Relaxed structures from a DFT study of the Σ75 (7-51)[11-2] symmetric tilt grain boundary in fluorite NiSi2

They can include metastable forms and reference structures, such as a clean host or a free molecule. Learned potentials proposed many of the starting structures, and made any amorphous part.

One form of the boundary (38 Ni and 76 Si atoms), relaxed in r2SCAN:
114
Lattice="6.5966 0 0 -3.2983 9.5214 0 0 0 23.983" pbc="T T T"
Ni 4.398 6.291 0.02
Si -0.004 7.04 0.221
Si -2.209 8.574 0.494
Ni 0.01 9.312 0.69
Si 5.508 0.592 0.789
Si 3.321 2.093 1.104
Ni 5.497 2.898 1.181
Si 1.087 3.632 1.403
Si -1.106 5.16 1.736
Ni 1.093 5.891 1.917
Si 3.259 6.712 2.011
Si 1.081 8.183 2.478
Ni 3.275 8.961 2.531
Si 2.184 0.136 2.747
Si -0.016 1.719 2.869
Ni 2.176 2.46 3.031
Si 4.377 3.284 3.219
Ni 4.327 5.62 3.626
Si 2.214 4.755 3.714
Si -0.099 6.369 3.821
Si -2.302 7.815 4.459
Ni -0.049 8.532 4.566
Si 3.26 1.294 4.743
Si 2.193 9.201 4.733
Ni 5.444 1.98 4.781
Si 0.976 2.879 4.954
Si 0.39 5.138 5.678
Si 4.4 5.129 5.785
Ni 2.363 4.288 6.258
Si 4.234 2.844 6.493
Si -0.054 1.267 6.646
Ni 2.144 1.872 6.643
Si -1.119 9.137 6.656
Ni 3.234 8.476 6.805
Si 0.987 7.81 6.97
Si 3.214 6.246 7.478
Ni 1.021 5.622 7.787
Si -1.072 4.738 7.9
Si 1.125 3.253 8.179
Ni 5.491 2.451 8.378
Si 5.469 0.097 8.646
Si 3.289 1.672 8.568
Si -2.258 8.143 8.917
Ni -0.044 8.919 8.896
Si -0.049 6.682 9.419
Ni 4.353 5.877 9.518
Si 2.171 5.155 9.7
Si 4.369 3.602 10.04
Ni 2.183 2.883 10.232
Si 0.007 2.073 10.327
Si 2.183 0.562 10.624
Ni 3.276 9.294 10.72
Si 1.067 8.551 10.933
Si 3.265 7.023 11.208
Ni 1.076 6.271 11.417
Si -1.102 5.501 11.507
Si 1.084 4.002 11.918
Ni -1.1 3.23 12.012
Si 3.302 2.482 12.213
Si 5.508 0.947 12.486
Ni 3.289 0.21 12.682
Si -2.21 8.929 12.78
Si -0.022 7.429 13.095
Ni -2.198 6.624 13.173
Si 2.212 5.889 13.394
Si 4.405 4.362 13.728
Ni 2.206 3.63 13.908
Si 0.039 2.81 14.003
Ni 0.023 0.56 14.522
Si 2.217 1.338 14.469
Si 1.114 9.385 14.738
Si 3.314 7.802 14.86
Ni 1.122 7.061 15.023
Si -1.079 6.237 15.211
Ni -1.028 3.902 15.618
Si 1.084 4.767 15.706
Si 3.397 3.152 15.812
Si 5.601 1.706 16.45
Ni 3.348 0.989 16.557
Si 1.106 0.321 16.725
Si 0.038 8.227 16.734
Ni -2.146 7.542 16.773
Si 2.322 6.642 16.946
Si 2.909 4.383 17.67
Si -1.102 4.393 17.776
Ni 0.935 5.234 18.249
Si -0.936 6.677 18.485
Si 4.417 0.384 18.647
Ni 1.154 7.65 18.635
Si 3.352 8.254 18.637
Ni 0.065 1.046 18.797
Si 2.311 1.711 18.962
Si 0.085 3.276 19.47
Ni 2.277 3.899 19.779
Si 4.371 4.784 19.892
Si 2.173 6.268 20.171
Ni -2.193 7.071 20.369
Si 0.009 7.85 20.559
Si -2.17 9.425 20.637
Ni 3.342 0.602 20.888
Si 5.556 1.378 20.909
Si 3.347 2.839 21.41
Ni -1.055 3.644 21.51
Si 1.127 4.366 21.691
Si -1.071 5.92 22.031
Ni 1.115 6.639 22.223
Si 3.291 7.449 22.319
Si 1.116 8.959 22.615
Ni 0.022 0.227 22.711
Si 2.232 0.971 22.924
Si 0.034 2.498 23.199
Ni 2.222 3.25 23.409
Si 4.4 4.02 23.498
Si 2.215 5.52 23.91

One form of the boundary (78 Ni and 156 Si atoms), relaxed in r2SCAN:
234
Lattice="13.1932 0 0 -3.2983 9.5214 0 0 0 24.8503" pbc="T T T"
Ni 3.319 4.855 0.06
Ni 9.897 4.856 0.114
Si -1.128 5.624 0.242
Si 5.497 5.625 0.195
Si 3.324 7.157 0.441
Si 9.879 7.163 0.514
Ni 5.534 7.917 0.591
Ni -1.126 7.928 0.652
Si 1.09 8.687 0.754
Si 7.723 8.684 0.831
Si 8.792 0.653 1.192
Si 2.176 0.654 1.257
Ni 4.385 1.408 1.384
Ni 10.995 1.408 1.428
Si 6.581 2.179 1.489
Si 0.005 2.18 1.551
Si 4.418 3.717 1.749
Si 11.017 3.708 1.755
Ni -0.007 4.486 1.906
Ni 6.586 4.501 1.863
Si 2.191 5.231 2.042
Si 8.764 5.258 2.07
Si -0.008 6.783 2.374
Si 6.562 6.776 2.389
Ni 2.173 7.519 2.391
Ni 8.799 7.522 2.543
Si 4.352 8.301 2.605
Si -2.176 8.299 2.743
Si 5.464 0.236 3.102
Si 12.061 0.253 3.172
Ni 7.673 1.018 3.219
Ni 1.052 1.034 3.319
Si 3.26 1.713 3.419
Si 9.871 1.751 3.448
Si 7.71 3.32 3.492
Si 1.095 3.352 3.619
Ni 3.286 4.06 3.676
Ni 9.884 4.087 3.676
Si -1.142 4.907 3.874
Si 5.475 4.887 3.898
Si 3.193 6.413 4.26
Si 10.022 6.414 4.265
Ni 5.339 7.217 4.312
Ni -1.002 7.149 4.404
Si 7.51 7.964 4.509
Si 1.176 7.833 4.551
Si 5.398 9.428 5.128
Ni 4.345 0.5 5.207
Ni 10.975 0.661 5.242
Si -1.244 9.348 5.191
Si 6.55 1.238 5.326
Si 4.37 2.838 5.342
Si -0.017 1.462 5.362
Si 11.024 3.015 5.397
Ni 6.543 3.5 5.372
Ni -0.028 3.877 5.537
Si 8.641 4.424 5.559
Si 2.16 4.689 5.657
Si 8.466 6.656 6.135
Ni 10.457 7.795 6.244
Si 0.357 6.26 6.34
Si 5.256 6.617 6.452
Si 5.307 4.389 7.045
Si 3.257 1.19 7.21
Si 1.069 2.803 7.248
Si 7.671 2.799 7.203
Ni 3.224 3.46 7.181
Ni 9.845 3.47 7.221
Ni 1.059 0.532 7.261
Ni 7.607 0.482 7.296
Si 9.865 1.186 7.252
Si -1.303 4.589 7.346
Si 2.028 9.212 7.322
Si 8.774 9.291 7.367
Si -1.786 6.9 8.007
Si 4.073 7.795 8.022
Ni 1.901 6.991 8.089
Si 6.733 6.274 8.316
Ni 8.911 7.073 8.255
Si 2.022 4.731 8.692
Si 8.807 4.755 8.733
Ni 6.591 3.958 8.897
Si 4.392 3.156 9.044
Ni -0.033 3.69 9.009
Si -0.034 1.419 9.137
Si 6.555 1.593 9.118
Si 10.989 3.047 9.103
Ni 10.921 0.747 9.338
Ni 4.381 0.838 9.274
Si 2.136 0.024 9.37
Si 8.71 0.045 9.361
Si 1.023 8.081 9.853
Si 7.684 8.062 9.894
Ni 5.415 7.328 10.006
Si 3.153 6.568 10.053
Ni -1.116 7.358 10.148
Si 9.916 6.591 10.242
Si -1.088 5.053 10.49
Si 5.431 5.075 10.51
Ni 3.26 4.306 10.678
Ni 9.884 4.286 10.738
Si 7.709 3.525 10.814
Si 1.118 3.495 10.881
Si 3.25 1.955 11.004
Ni 7.666 1.208 11.134
Si 9.875 1.957 11.072
Ni 1.078 1.178 11.212
Si 5.455 0.433 11.306
Si 12.076 0.418 11.36
Si 4.397 8.481 11.738
Si -2.222 8.464 11.797
Ni 2.217 7.709 11.91
Si 6.54 6.958 12.034
Ni 8.745 7.692 11.981
Si 0.006 6.96 12.084
Si 2.167 5.429 12.342
Si 8.766 5.418 12.373
Ni -0.002 4.665 12.539
Ni 6.576 4.666 12.485
Si 4.398 3.897 12.62
Si 11.023 3.897 12.667
Si 0.016 2.358 12.94
Si 6.571 2.364 12.866
Ni 4.361 1.604 13.016
Ni 11.021 1.594 13.077
Si 8.804 0.834 13.179
Si 2.172 0.838 13.256
Si 1.103 8.868 13.617
Si 7.719 8.867 13.682
Ni 5.509 8.114 13.809
Si 3.314 7.342 13.914
Ni -1.1 8.114 13.853
Si 9.89 7.341 13.976
Si -1.123 5.813 14.181
Si 5.477 5.805 14.174
Ni 3.309 5.02 14.288
Ni 9.901 5.035 14.331
Si 1.131 4.263 14.495
Si 7.704 4.29 14.467
Ni 7.722 2.002 14.816
Si 3.333 2.745 14.814
Si 9.903 2.738 14.799
Si 5.542 1.221 15.03
Ni 1.096 1.999 14.968
Si 12.071 1.222 15.169
Si 4.431 9.285 15.527
Ni 2.221 8.504 15.644
Si -2.166 9.269 15.598
Ni 8.843 8.487 15.744
Si 6.634 7.809 15.844
Si 2.185 6.201 15.917
Si 0.023 7.771 15.874
Si 8.8 6.169 16.044
Ni 0.01 5.434 16.102
Ni 6.609 5.461 16.101
Si 4.42 4.635 16.323
Si 11.036 4.614 16.299
Ni 4.556 2.304 16.737
Si -0.127 3.108 16.691
Si 6.702 3.108 16.685
Ni 10.897 2.373 16.83
Si 2.384 1.558 16.934
Si 8.719 1.689 16.976
Si 4.497 0.093 17.553
Si 11.139 0.174 17.616
Ni 5.55 9.021 17.632
Ni -1.081 8.86 17.667
Ni 3.352 6.021 17.797
Si -1.129 6.506 17.822
Si 5.524 6.684 17.767
Si 9.912 8.059 17.787
Si 3.345 8.284 17.751
Si 1.254 5.097 17.984
Ni 9.923 5.644 17.962
Si 7.735 4.833 18.082
Si 1.428 2.865 18.56
Ni -0.563 1.727 18.67
Si 9.538 3.261 18.765
Si 4.639 2.904 18.878
Si 4.588 5.132 19.47
Ni 0.05 6.051 19.646
Ni 6.67 6.061 19.606
Si 2.224 6.722 19.628
Si 6.637 8.331 19.635
Si 7.867 0.309 19.747
Si 8.826 6.718 19.674
Si 0.03 8.335 19.678
Ni 2.288 9.04 19.721
Ni 8.836 8.99 19.687
Si 1.121 0.231 19.792
Si 11.198 4.932 19.772
Si 5.822 1.727 20.447
Si 11.681 2.622 20.432
Ni 7.994 2.53 20.514
Ni 0.984 2.449 20.681
Si 3.162 3.248 20.741
Si 7.873 4.791 21.118
Si 1.088 4.766 21.158
Ni 3.304 5.564 21.322
Ni 9.928 5.832 21.434
Si 5.503 6.365 21.469
Si -1.095 6.474 21.528
Si 3.34 7.929 21.543
Si 9.929 8.102 21.562
Ni 5.514 8.684 21.699
Ni -1.026 8.775 21.763
Si 1.185 9.476 21.786
Si 7.759 9.498 21.795
Si 8.872 1.44 22.278
Si 2.211 1.46 22.319
Ni 4.48 2.193 22.432
Si 6.742 2.953 22.478
Ni 11.011 2.163 22.573
Si -0.021 2.93 22.667
Si 4.464 4.447 22.935
Si 10.983 4.468 22.916
Ni 6.635 5.215 23.103
Ni 0.011 5.236 23.164
Si 2.186 5.996 23.239
Si 8.777 6.027 23.306
Si 6.645 7.566 23.429
Si 0.02 7.564 23.497
Ni 2.229 8.313 23.559
Ni 8.817 8.343 23.637
Si 4.439 9.089 23.731
Si -2.181 9.103 23.786
Si 5.497 1.041 24.163
Si 12.117 1.057 24.222
Ni 7.678 1.812 24.336
Ni 1.15 1.829 24.406
Si 3.354 2.564 24.459
Si 9.889 2.561 24.509
Si 1.129 4.104 24.798
Si 7.728 4.092 24.767

One form of the boundary (40 Ni and 80 Si atoms), relaxed in r2SCAN:
120
Lattice="6.5966 0 0 -3.2983 9.5214 0 0 0 25.2086" pbc="T T T"
Si 0.442 0.407 0.139
Si 4.805 1.915 0.446
Ni 0.403 2.69 0.557
Si 2.611 3.442 0.702
Si 0.412 4.927 1.256
Ni 2.627 5.678 1.334
Si -1.772 6.416 1.53
Si 2.685 7.989 1.605
Ni -1.743 8.772 1.782
Si 3.766 0.005 1.999
Si 1.51 1.574 2.322
Ni 3.649 2.313 2.368
Si -0.798 3.081 2.562
Si 3.631 4.536 3.21
Ni -0.725 5.257 3.344
Si 1.538 5.87 3.491
Si -0.645 7.581 3.476
Ni 1.562 8.146 3.506
Si -2.942 9.141 3.7
Si 0.056 1.855 4.341
Ni 2.137 2.992 4.317
Si 3.979 1.702 4.556
Si 0.422 9.051 5.228
Si -1.695 5.922 5.395
Si 2.703 7.542 5.38
Ni -1.703 8.202 5.37
Ni 2.676 5.228 5.54
Si 0.431 4.553 5.599
Si 2.879 2.984 6.398
Ni 0.638 2.363 6.468
Si 5.097 1.511 6.674
Si 0.616 0.019 6.9
Ni 1.689 8.722 7.128
Si -0.519 7.967 7.273
Si 1.66 6.359 7.367
Ni -0.552 5.674 7.535
Si 3.864 4.904 7.641
Si -0.452 3.439 8.146
Si 1.731 1.908 8.446
Ni 3.958 2.648 8.39
Si 3.896 0.356 8.789
Ni -1.594 9.157 8.941
Si 2.836 8.36 9.057
Si -1.595 6.832 9.294
Ni 2.808 6.043 9.403
Si 0.603 5.295 9.57
Si 2.844 3.805 10.05
Ni 0.648 3.044 10.198
Si 5.049 2.282 10.372
Si 0.607 0.755 10.608
Ni 1.73 9.5 10.766
Si -0.457 8.747 10.899
Si 1.751 7.202 11.167
Ni -0.46 6.459 11.278
Si 3.945 5.68 11.467
Si -0.442 4.209 11.9
Ni 3.956 3.437 12.109
Si 1.755 2.677 12.209
Si 3.912 1.124 12.457
Ni 1.734 0.358 12.561
Si 2.857 9.114 12.744
Si -1.506 7.606 13.05
Ni 2.895 6.832 13.161
Si 0.687 6.079 13.306
Ni 0.671 3.843 13.939
Si 2.887 4.594 13.86
Si 5.071 3.105 14.134
Si 0.613 1.532 14.209
Ni 5.041 0.75 14.386
Si -0.467 9.516 14.604
Si 1.788 7.947 14.927
Ni -0.35 7.209 14.972
Si 4.096 6.44 15.167
Si -0.333 4.986 15.814
Ni 4.024 4.265 15.948
Ni 1.736 1.376 16.111
Si 3.944 1.94 16.08
Si 1.76 3.651 16.095
Si 6.24 0.381 16.304
Ni 1.161 6.53 16.921
Si 3.242 7.666 16.945
Si -0.68 7.82 17.16
Si 2.876 0.471 17.833
Ni 5.001 1.319 17.975
Si 0.595 1.979 17.984
Si 4.994 3.599 17.999
Ni 0.622 4.293 18.144
Si 2.867 4.969 18.203
Si 0.419 6.538 19.003
Ni 2.66 7.158 19.072
Si -1.799 8.011 19.278
Si 2.683 9.503 19.505
Ni 1.609 0.799 19.732
Si 3.817 1.554 19.877
Si 1.639 3.162 19.971
Ni 3.85 3.848 20.14
Si -0.566 4.617 20.246
Si 3.751 6.083 20.75
Ni -0.66 6.873 20.994
Si 1.568 7.613 21.051
Si -0.598 9.166 21.393
Ni 4.892 0.365 21.545
Si 0.462 1.162 21.661
Si 4.894 2.69 21.898
Ni 0.491 3.478 22.008
Si 2.695 4.226 22.175
Si 0.454 5.716 22.654
Ni 2.65 6.478 22.803
Si -1.751 7.239 22.976
Si 2.691 8.766 23.212
Ni 1.568 0.022 23.37
Si 3.755 0.774 23.503
Si 1.547 2.319 23.771
Ni 3.758 3.063 23.883
Si -0.647 3.841 24.071
Si 3.74 5.313 24.505
Ni -0.658 6.085 24.713
Si 1.543 6.844 24.814
Si -0.614 8.397 25.061
Ni 1.565 9.163 25.166

One form of the boundary (38 Ni and 76 Si atoms), relaxed in r2SCAN:
114
Lattice="6.5966 0 0 -3.2983 9.5214 0 0 0 24.0791" pbc="T T T"
Ni -2.088 6.648 0.033
Si 0.093 7.425 0.134
Si -2.103 8.952 0.435
Ni 3.401 0.198 0.54
Si 5.61 0.959 0.731
Si 3.424 2.472 1.011
Ni -0.98 3.241 1.194
Si 1.207 4.003 1.307
Si -0.966 5.512 1.686
Ni 1.215 6.275 1.835
Si 3.398 7.039 2.007
Si 1.163 8.56 2.299
Ni 3.368 9.308 2.495
Si 2.275 0.578 2.577
Si 0.103 2.086 2.904
Ni 2.285 2.884 2.984
Si 4.474 3.6 3.168
Si 2.311 5.141 3.553
Ni 4.531 5.876 3.659
Si 0.113 6.682 3.848
Si -2.171 8.158 4.282
Ni 0.014 8.945 4.309
Si 5.53 0.102 4.549
Si 3.328 1.691 4.68
Ni 5.547 2.449 4.844
Si 1.185 3.24 5.041
Si -0.929 4.74 5.352
Ni 1.201 5.585 5.517
Si 3.438 6.231 5.604
Si 1.005 7.81 6.209
Ni 3.243 8.47 6.367
Si -0.057 1.246 6.603
Ni 2.147 1.902 6.596
Si -1.106 9.13 6.584
Si 4.279 2.738 6.75
Si 4.489 4.917 7.432
Si 0.623 5.069 7.633
Ni 2.678 6.269 7.674
Si 0.909 2.828 8.29
Si 3.177 1.291 8.518
Ni 5.402 1.837 8.492
Si 2.082 9.061 8.503
Ni -0.213 8.514 8.74
Si -2.435 7.762 8.859
Si -0.26 6.304 9.39
Ni 4.19 5.513 9.599
Si 2.057 4.788 9.656
Si 4.301 3.21 10.014
Ni 2.085 2.481 10.234
Si -0.088 1.698 10.408
Si 2.073 0.143 10.533
Ni 3.169 8.924 10.744
Si 0.946 8.166 10.783
Si 3.141 6.667 11.243
Ni 0.936 5.899 11.366
Si -1.248 5.132 11.516
Si 0.969 3.629 11.88
Ni 5.387 2.874 12.073
Si 3.206 2.097 12.173
Si 5.401 0.569 12.474
Ni -0.103 9.324 12.58
Si -2.312 8.562 12.771
Si -0.125 7.049 13.051
Ni 4.278 6.28 13.233
Si 2.092 5.518 13.346
Si 4.264 4.009 13.725
Ni 2.083 3.247 13.874
Si -0.1 2.482 14.046
Si 2.135 0.961 14.339
Ni -0.07 0.214 14.535
Si 1.023 8.943 14.617
Si 3.195 7.436 14.944
Ni 1.013 6.637 15.023
Si -1.176 5.921 15.207
Si 0.987 4.38 15.592
Ni -1.233 3.646 15.699
Si 3.185 2.839 15.888
Ni 3.284 0.576 16.349
Si 5.469 1.363 16.321
Si -2.232 9.42 16.588
Si -0.03 7.83 16.72
Ni -2.249 7.073 16.884
Si 2.114 6.281 17.081
Si 4.228 4.781 17.391
Si -0.14 3.291 17.643
Ni 2.097 3.936 17.556
Si 2.294 1.712 18.248
Ni 0.056 1.051 18.406
Si 4.404 0.392 18.624
Ni 1.151 7.62 18.635
Si 3.355 8.275 18.643
Si -0.981 6.784 18.79
Si -1.191 4.604 19.472
Ni 0.621 3.252 19.714
Si 2.675 4.453 19.673
Si 2.39 6.693 20.329
Si 1.216 0.461 20.543
Ni -2.104 7.685 20.531
Si 0.122 8.23 20.558
Ni 3.512 1.008 20.779
Si 5.733 1.759 20.898
Si 3.558 3.217 21.429
Ni -0.892 4.008 21.639
Si 1.241 4.733 21.695
Si -1.003 6.311 22.054
Ni 1.213 7.041 22.273
Si 3.387 7.824 22.447
Si 1.225 9.378 22.573
Ni 0.13 0.598 22.783
Si 2.352 1.356 22.822
Si 0.157 2.855 23.282
Ni 2.362 3.623 23.406
Si 4.546 4.389 23.556
Si 2.329 5.892 23.919

The cleaved cell (78 Ni and 156 Si atoms), relaxed in r2SCAN:
234
Lattice="13.1932 0 0 -3.2983 9.5214 0 0 0 37.8503" pbc="T T F"
Si -1.115 4.113 6.587
Si 5.486 4.114 6.58
Ni 9.865 3.348 6.822
Ni 3.266 3.352 6.808
Si 0.968 2.78 6.876
Si 7.568 2.78 6.87
Si 3.331 1.108 7.199
Si 9.935 1.103 7.208
Ni 1.05 0.448 7.403
Ni 7.648 0.445 7.39
Si 2.074 9.255 7.487
Si 8.673 9.25 7.505
Si -2.226 7.649 7.816
Si 4.377 7.645 7.804
Si -0.147 6.141 7.909
Si 6.454 6.141 7.91
Ni 8.685 6.948 8.029
Ni 2.083 6.954 8.007
Si 2.115 4.659 8.257
Si 8.715 4.652 8.274
Si 4.348 3.104 8.714
Si 10.947 3.098 8.727
Ni -0.08 3.86 8.713
Ni 6.516 3.859 8.708
Si -0.049 1.579 9.022
Si 6.553 1.578 9.01
Si 2.172 0.057 9.311
Si 8.765 0.057 9.301
Ni 4.36 0.859 9.329
Ni 10.954 0.853 9.349
Si 1.072 8.097 9.657
Si 7.669 8.09 9.676
Si 3.262 6.584 9.913
Si 9.864 6.576 9.934
Ni -1.112 7.331 9.909
Ni 5.481 7.333 9.904
Si -1.142 5.057 10.276
Si 5.454 5.06 10.27
Ni 3.24 4.308 10.382
Ni 9.846 4.295 10.407
Si 1.075 3.519 10.583
Si 7.675 3.521 10.577
Si 3.26 2.033 10.911
Si 9.867 2.022 10.938
Ni 7.681 1.217 11.049
Ni 1.09 1.219 11.051
Si 5.48 0.471 11.246
Si 12.093 0.462 11.259
Si -2.199 8.48 11.582
Si 4.398 8.478 11.574
Ni 2.196 7.72 11.727
Ni 8.798 7.708 11.747
Si -0.007 6.964 11.875
Si 6.589 6.958 11.871
Si 2.168 5.43 12.088
Si 8.769 5.421 12.107
Ni -0.023 4.667 12.292
Ni 6.574 4.666 12.287
Si 4.386 3.92 12.375
Si 10.986 3.909 12.404
Si 6.579 2.391 12.733
Si 0.006 2.387 12.758
Ni 4.371 1.66 12.925
Si 8.825 0.862 13.045
Ni 11.019 1.639 12.956
Si 2.185 0.88 13.08
Si 1.111 8.902 13.429
Si 7.727 8.885 13.453
Ni -1.088 8.144 13.64
Ni 5.522 8.127 13.632
Si 3.321 7.359 13.718
Si 9.907 7.358 13.761
Si -1.121 5.833 13.954
Si 5.482 5.815 13.969
Ni 3.3 5.039 14.056
Ni 9.898 5.043 14.091
Si 1.117 4.288 14.259
Si 7.703 4.304 14.262
Si 9.909 2.761 14.646
Ni 7.737 2.026 14.69
Si 3.328 2.783 14.659
Ni 1.095 2.032 14.781
Si 5.555 1.253 14.885
Si 12.074 1.26 15.002
Si 4.446 9.301 15.349
Si -2.165 9.293 15.385
Ni 2.237 8.528 15.451
Ni 8.84 8.514 15.523
Si 2.19 6.222 15.702
Si 0.032 7.796 15.656
Si 6.64 7.827 15.659
Si 8.803 6.191 15.818
Ni 0.009 5.465 15.881
Ni 6.614 5.482 15.906
Si 11.033 4.641 16.078
Si 4.418 4.658 16.107
Si -0.126 3.144 16.485
Si 6.696 3.137 16.505
Ni 4.561 2.335 16.576
Si 2.391 1.583 16.731
Ni 10.914 2.405 16.678
Si 8.74 1.708 16.812
Si 4.505 0.121 17.358
Si 11.14 0.191 17.411
Ni -1.073 8.883 17.449
Ni 5.553 9.04 17.462
Ni 3.355 6.037 17.59
Si -1.124 6.534 17.617
Si 5.533 6.705 17.583
Si 9.913 8.084 17.573
Si 3.347 8.3 17.559
Ni 9.92 5.675 17.742
Si 1.247 5.13 17.769
Si 7.733 4.859 17.888
Si 1.434 2.9 18.338
Ni -0.543 1.731 18.465
Si 9.523 3.29 18.57
Si 4.648 2.934 18.701
Si 4.585 5.16 19.282
Ni 0.052 6.072 19.449
Ni 6.673 6.073 19.429
Si 2.23 6.741 19.429
Si 8.835 6.728 19.48
Si 6.642 8.342 19.453
Si 0.03 8.356 19.468
Ni 8.844 8.996 19.481
Ni 2.293 9.057 19.531
Si 1.124 0.246 19.603
Si 7.875 0.33 19.571
Si 11.188 4.973 19.563
Si 11.676 2.676 20.188
Si 5.822 1.741 20.255
Ni 7.986 2.563 20.3
Ni 0.979 2.469 20.442
Si 3.152 3.274 20.537
Si 7.871 4.813 20.947
Si 1.084 4.787 20.968
Ni 3.298 5.583 21.134
Ni 9.927 5.846 21.253
Si 5.502 6.376 21.295
Si -1.092 6.481 21.342
Si 3.338 7.939 21.356
Si 9.927 8.115 21.373
Ni 5.513 8.692 21.518
Ni -1.024 8.788 21.559
Si 1.186 9.492 21.6
Si 7.758 9.506 21.608
Si 8.87 1.46 22.047
Si 2.211 1.481 22.074
Ni 4.474 2.214 22.215
Ni 11.005 2.189 22.319
Si 6.727 2.977 22.263
Si -0.037 2.958 22.421
Si 10.976 4.484 22.745
Si 4.452 4.464 22.756
Ni 6.625 5.226 22.943
Ni 0.008 5.234 22.986
Si 2.182 6.009 23.06
Si 8.772 6.035 23.132
Si 0.027 7.565 23.297
Si 6.64 7.576 23.255
Ni 2.227 8.323 23.366
Ni 8.819 8.356 23.457
Si 4.432 9.1 23.547
Si -2.174 9.121 23.584
Si 5.512 1.057 23.932
Si 12.116 1.089 23.969
Ni 7.682 1.842 24.054
Ni 1.142 1.871 24.11
Si 3.338 2.579 24.233
Si 9.879 2.59 24.267
Si 7.712 4.095 24.614
Si 1.107 4.123 24.653
Ni 3.301 4.859 24.728
Ni 9.884 4.864 24.792
Si -1.133 5.616 24.935
Si 5.489 5.625 24.899
Si 3.314 7.163 25.126
Si 9.875 7.163 25.185
Ni -1.107 7.918 25.28
Ni 5.514 7.926 25.257
Si 1.111 8.682 25.424
Si 7.7 8.698 25.489
Si 2.219 0.674 25.771
Si 8.802 0.677 25.754
Ni 4.409 1.415 25.955
Ni 10.989 1.457 25.981
Si -0.014 2.239 26.1
Si 6.589 2.195 26.079
Si 4.389 3.703 26.414
Si 10.987 3.732 26.484
Ni 6.563 4.476 26.595
Ni -0.037 4.508 26.651
Si 8.75 5.234 26.774
Si 2.178 5.254 26.75
Si -0.018 6.787 27.077
Si 6.528 6.765 27.063
Ni 2.195 7.533 27.088
Ni 8.739 7.51 27.2
Si -2.224 8.305 27.322
Si 4.396 8.262 27.36
Si 5.49 0.253 27.704
Si 12.089 0.289 27.69
Ni 7.695 1.036 27.693
Ni 1.089 1.069 27.688
Si 3.276 1.788 27.979
Si 9.878 1.764 28.041
Si 1.097 3.307 28.295
Si 7.651 3.284 28.297
Ni 3.265 4.07 28.319
Ni 9.82 4.059 28.385
Si 5.433 4.8 28.64
Si -1.141 4.846 28.777
Si 9.888 6.32 28.942
Ni 5.391 7.087 29.05
Ni -1.176 7.168 28.974
Si 3.123 6.344 29.114
Si 1.095 7.855 29.214
Si 7.601 7.819 29.315
Si -1.21 9.415 29.518
Ni 4.348 0.644 29.606
Ni 10.955 0.588 29.64
Si 5.394 9.423 29.559
Si 0.013 1.241 29.832
Si 6.635 1.33 29.82
Ni 9.737 8.323 30.13
Si 4.289 2.95 30.157
Si 10.917 2.933 30.179
Ni -0.001 3.497 30.197
Ni 6.58 3.632 30.223
Si 2.202 4.298 30.446
Si 8.795 4.299 30.501
Si 6.526 5.891 30.727
Si 8.797 6.616 31.27
